Relaxed structures: P63/mmc Ho(10-11) on Pmn21 AgCd2GaS4(100)

4 cells of Ho(10-11) on 2 of AgCd2GaS4(100), with [1-210] along [010]; the film is strained by +4.0% and −4.0% in the plane and +0.0% along its normal. The learned potential PET-MAD placed the film on the substrate, for up to three pairs of terminations. DFT then relaxed up to 6 Å on each side of the interface, with the rest of the substrate held and the rest of the film rigid, and the same atoms of each slab alone.

The interface (Ag12Cd24Ga12Ho40S48), relaxed in r2SCAN+rVV10:
136
Lattice="0 6.9023 0 -13.2182 0 0 0 0 50.4" pbc="T T F"
S -10.534 4.896 7.209
S -3.925 4.896 7.209
S -7.278 2.275 7.767
S -0.669 2.275 7.767
Cd -9.682 2.828 8.137
Cd -3.073 2.828 8.137
Cd -12.758 4.504 8.063
Cd -6.149 4.504 8.063
Ga -13.174 1.249 9.649
S -10.877 1.209 9.646
Ga -6.564 1.249 9.649
S -4.267 1.209 9.646
Ag -9.985 5.634 9.553
Ag -3.375 5.634 9.553
S -7.381 6.006 9.66
S -0.772 6.006 9.66
S -7.326 2.262 11.564
S -0.717 2.262 11.564
Cd -9.868 2.215 11.725
Cd -3.259 2.215 11.725
Cd -13.184 4.694 11.667
Cd -6.575 4.694 11.667
S -10.637 4.654 11.824
S -4.028 4.654 11.824
S -10.676 0.928 13.725
S -4.067 0.928 13.725
Ag -13.21 1.112 13.725
Ag -6.601 1.112 13.725
Ga -9.902 5.688 13.725
S -7.627 5.676 13.725
Ga -3.293 5.688 13.725
S -1.018 5.676 13.725
S -10.651 4.667 15.621
S -4.042 4.667 15.621
Cd -9.883 2.244 15.736
Cd -3.274 2.244 15.736
Cd -13.188 4.659 15.781
Cd -6.579 4.659 15.781
S -7.346 2.236 15.896
S -0.737 2.236 15.896
Ga -13.207 1.214 17.793
S -10.932 1.226 17.793
Ga -6.598 1.214 17.793
S -4.323 1.226 17.793
Ag -9.906 5.79 17.793
Ag -3.297 5.79 17.793
S -7.371 5.974 17.793
S -0.762 5.974 17.793
S -7.346 2.236 19.689
S -0.737 2.236 19.689
Cd -9.883 2.244 19.849
Cd -3.274 2.244 19.849
Cd -13.188 4.659 19.804
Cd -6.579 4.659 19.804
S -10.651 4.667 19.964
S -4.042 4.667 19.964
S -10.676 0.928 21.86
S -4.067 0.928 21.86
Ag -13.21 1.112 21.86
Ag -6.601 1.112 21.86
Ga -9.902 5.688 21.86
S -7.627 5.676 21.86
Ga -3.293 5.688 21.86
S -1.018 5.676 21.86
S -10.651 4.667 23.756
S -4.042 4.667 23.756
Cd -9.883 2.244 23.872
Cd -3.274 2.244 23.872
Cd -13.188 4.659 23.916
Cd -6.579 4.659 23.916
S -7.346 2.236 24.032
S -0.737 2.236 24.032
Ga -6.606 1.205 25.888
S -4.329 1.186 25.908
Ga -0.009 1.196 25.923
Ag -9.939 5.833 25.942
S -7.386 5.98 25.934
S -0.828 5.979 25.868
S -10.933 1.314 26.009
Ag -3.386 5.703 26.028
S -7.337 2.516 27.599
S -0.786 2.232 27.813
Cd -3.388 2.482 27.8
Cd -9.892 2.812 27.75
S -10.958 5.034 28.172
Cd -0.326 5 28.167
Cd -6.73 5.097 28.24
S -3.964 4.843 28.377
S -3.972 1.285 30.035
Ho -1.143 0.93 30.162
Ho -6.711 2.009 30.166
Ga -2.001 4.804 30.214
Ga -7.919 6.178 30.316
S -9.469 2.64 30.445
Ho -11.581 4.372 30.646
Ho -4.941 5.71 30.74
S -12.63 6.593 31.923
Ho -10.069 0.584 32.022
S -5.915 3.517 32.248
Ho -3.434 2.644 32.339
Ag -0.631 3.173 32.258
Ho -8.481 4.193 32.417
Ag -7.24 0.126 32.702
Ho -2.054 5.965 32.763
Ho -12.051 4.968 34.163
Ho -12.794 1.447 34.292
Ho -5.406 5.24 34.334
Ho -6.148 1.866 34.593
Ho -9.382 2.599 35.143
Ho -8.909 6.165 35.189
Ho -2.655 0.739 35.307
Ho -2.258 4.057 35.303
Ho -11.037 0.824 37.34
Ho -4.428 2.549 37.34
Ho -11.037 4.275 37.34
Ho -4.428 6 37.34
Ho -7.482 0.819 37.763
Ho -0.873 2.545 37.763
Ho -7.482 4.27 37.763
Ho -0.873 5.996 37.763
Ho -2.843 0.822 40.163
Ho -9.452 2.548 40.163
Ho -2.843 4.273 40.163
Ho -9.452 5.999 40.163
Ho -12.526 0.818 40.602
Ho -5.917 2.544 40.602
Ho -12.526 4.27 40.602
Ho -5.917 5.995 40.602
Ho -7.904 0.821 42.836
Ho -1.295 2.546 42.836
Ho -7.904 4.272 42.836
Ho -1.295 5.997 42.836
Ho -4.38 0.818 43.215
Ho -10.989 2.543 43.215
Ho -4.38 4.269 43.215
Ho -10.989 5.995 43.215

The strained slab of P63/mmc Ho(10-11) alone (Ho40), relaxed in r2SCAN+rVV10:
40
Lattice="0 6.9023 0 -13.2182 0 0 0 0 25.6" pbc="T T F"
Ho -1.318 0.923 7.347
Ho -7.927 2.649 7.349
Ho -7.927 6.101 7.349
Ho -1.319 4.374 7.351
Ho -10.887 0.923 7.697
Ho -4.278 2.648 7.696
Ho -10.888 4.374 7.696
Ho -4.278 6.099 7.696
Ho -6.28 0.923 9.872
Ho -12.89 2.649 9.873
Ho -6.281 4.374 9.873
Ho -12.889 6.099 9.872
Ho -2.76 0.922 10.333
Ho -9.37 2.647 10.334
Ho -2.763 4.373 10.335
Ho -9.37 6.099 10.334
Ho -11.318 0.923 12.589
Ho -4.709 2.649 12.589
Ho -11.318 4.375 12.589
Ho -4.709 6.1 12.589
Ho -7.762 0.919 13.012
Ho -1.153 2.645 13.012
Ho -7.762 4.37 13.012
Ho -1.153 6.096 13.012
Ho -3.123 0.922 15.412
Ho -9.733 2.647 15.412
Ho -3.123 4.373 15.412
Ho -9.733 6.099 15.412
Ho -12.806 0.918 15.851
Ho -6.197 2.644 15.851
Ho -12.806 4.369 15.851
Ho -6.197 6.095 15.851
Ho -8.185 0.92 18.085
Ho -1.576 2.646 18.085
Ho -8.185 4.372 18.085
Ho -1.576 6.097 18.085
Ho -4.661 0.918 18.465
Ho -11.27 2.643 18.465
Ho -4.661 4.369 18.465
Ho -11.27 6.095 18.465

The interface (Ag12Cd24Ga12Ho40S48), relaxed in r2SCAN+rVV10:
136
Lattice="0 6.9023 0 -13.2182 0 0 0 0 50.4" pbc="T T F"
S -10.958 1.436 7.229
S -4.349 1.436 7.229
S -7.308 5.937 7.325
S -0.699 5.937 7.325
Ag -9.69 6.31 7.937
Ag -3.08 6.31 7.937
Ga -12.935 0.88 7.956
Ga -6.326 0.88 7.956
Cd -9.919 2.227 9.381
S -7.355 2.232 9.408
Cd -3.31 2.227 9.381
S -0.746 2.232 9.408
Cd -13.187 4.655 9.358
Cd -6.578 4.655 9.358
S -10.646 4.667 9.611
S -4.037 4.667 9.611
S -10.635 0.946 11.478
S -4.026 0.946 11.478
S -7.619 5.622 11.481
S -1.01 5.622 11.481
Ga -9.899 5.684 11.505
Ga -3.289 5.684 11.505
Ag -13.172 1.029 11.57
Ag -6.563 1.029 11.57
S -10.651 4.667 13.396
S -4.042 4.667 13.396
Cd -9.883 2.244 13.511
Cd -3.274 2.244 13.511
Cd -13.188 4.659 13.556
Cd -6.579 4.659 13.556
S -7.346 2.236 13.671
S -0.737 2.236 13.671
Ga -13.207 1.214 15.567
S -10.932 1.226 15.567
Ga -6.598 1.214 15.567
S -4.323 1.226 15.567
Ag -9.906 5.79 15.567
Ag -3.297 5.79 15.567
S -7.371 5.974 15.567
S -0.762 5.974 15.567
S -7.346 2.236 17.464
S -0.737 2.236 17.464
Cd -9.883 2.244 17.624
Cd -3.274 2.244 17.624
Cd -13.188 4.659 17.579
Cd -6.579 4.659 17.579
S -10.651 4.667 17.739
S -4.042 4.667 17.739
S -10.676 0.928 19.635
S -4.067 0.928 19.635
Ag -13.21 1.112 19.635
Ag -6.601 1.112 19.635
Ga -9.902 5.688 19.635
S -7.627 5.676 19.635
Ga -3.293 5.688 19.635
S -1.018 5.676 19.635
S -10.651 4.667 21.531
S -4.042 4.667 21.531
Cd -9.883 2.244 21.646
Cd -3.274 2.244 21.646
Cd -13.188 4.659 21.691
Cd -6.579 4.659 21.691
S -7.346 2.236 21.806
S -0.737 2.236 21.806
Ga -13.207 1.214 23.703
S -10.932 1.226 23.703
Ga -6.598 1.214 23.703
S -4.323 1.226 23.703
Ag -9.906 5.79 23.703
Ag -3.297 5.79 23.703
S -7.371 5.974 23.703
S -0.762 5.974 23.703
S -0.683 2.212 25.636
S -7.361 2.293 25.559
Cd -9.897 2.272 25.746
Cd -0.025 4.649 25.703
Cd -6.48 4.7 25.725
Cd -3.188 2.119 25.779
S -10.704 4.672 25.833
S -3.942 4.551 25.963
S -4.26 0.743 27.625
Ga -9.977 5.862 27.59
S -10.812 1.056 27.742
Ga -3.07 5.682 27.745
S -0.81 5.999 27.709
Ag -6.886 1.147 27.797
S -7.695 5.618 27.784
Ag -0.264 1.534 28.441
Cd -13.215 4.104 29.318
Cd -9.042 1.475 29.594
Cd -2.867 1.663 29.566
S -10.511 5.009 29.704
Cd -5.791 2.459 29.916
S -3.129 4.782 29.905
Ho -7.907 4.915 30.398
Ho -1.401 6.233 31.403
S -6.133 6.507 31.463
S -12.636 1.012 31.566
Ho -11.05 3.105 31.556
Ho -1.334 2.889 31.719
Ho -4.583 4.361 32.099
Ho -10.547 6.469 32.073
Ho -7.741 1.826 32.152
Ho -4.179 1.053 32.455
Ho -12.926 1.099 34.32
Ho -12.831 4.554 34.337
Ho -6.493 6.233 34.252
Ho -9.338 4.36 34.514
Ho -6.204 2.735 34.727
Ho -2.752 6.132 34.743
Ho -2.695 2.801 34.887
Ho -9.445 1.046 34.998
Ho -4.704 1.031 37.078
Ho -11.313 2.756 37.078
Ho -4.704 4.482 37.078
Ho -11.313 6.207 37.078
Ho -1.148 1.026 37.501
Ho -7.757 2.752 37.501
Ho -1.148 4.477 37.501
Ho -7.757 6.203 37.501
Ho -9.728 1.029 39.901
Ho -3.119 2.755 39.901
Ho -9.728 4.48 39.901
Ho -3.119 6.206 39.901
Ho -6.193 1.026 40.34
Ho -12.802 2.751 40.34
Ho -6.193 4.477 40.34
Ho -12.802 6.202 40.34
Ho -1.571 1.028 42.574
Ho -8.18 2.753 42.574
Ho -1.571 4.479 42.574
Ho -8.18 6.205 42.574
Ho -11.265 1.025 42.954
Ho -4.656 2.751 42.954
Ho -11.265 4.476 42.954
Ho -4.656 6.202 42.954
